Relaxed crystal structures

RuSbTe (P21/c), relaxed in r2SCANh:
{"group": "P2_1/c", "cell": {"a": 6.616, "b": 6.54, "c": 6.679, "beta": 113.99}, "sites": [["Ru", "4e", 0.2229, 0, 0.2057], ["Sb", "4e", 0.3587, 0.139, 0.6179], ["Te", "4e", 0.1538, 0.6346, 0.3195]]}

CsSbTeO6 (Imma), relaxed in r2SCAN+rVV10:
{"group": "Imma", "cell": {"a": 7.188, "b": 7.234, "c": 10.212}, "sites": [["Cs", "4e", 0, 0.25, 0.6243], ["Sb", "4c", 0.25, 0.25, 0.25], ["Te", "4a", 0, 0, 0], ["O", "4e", 0, 0.25, 0.3231], ["O", "4e", 0, 0.25, 0.9312], ["O", "16j", 0.1925, 0.0504, 0.123]]}
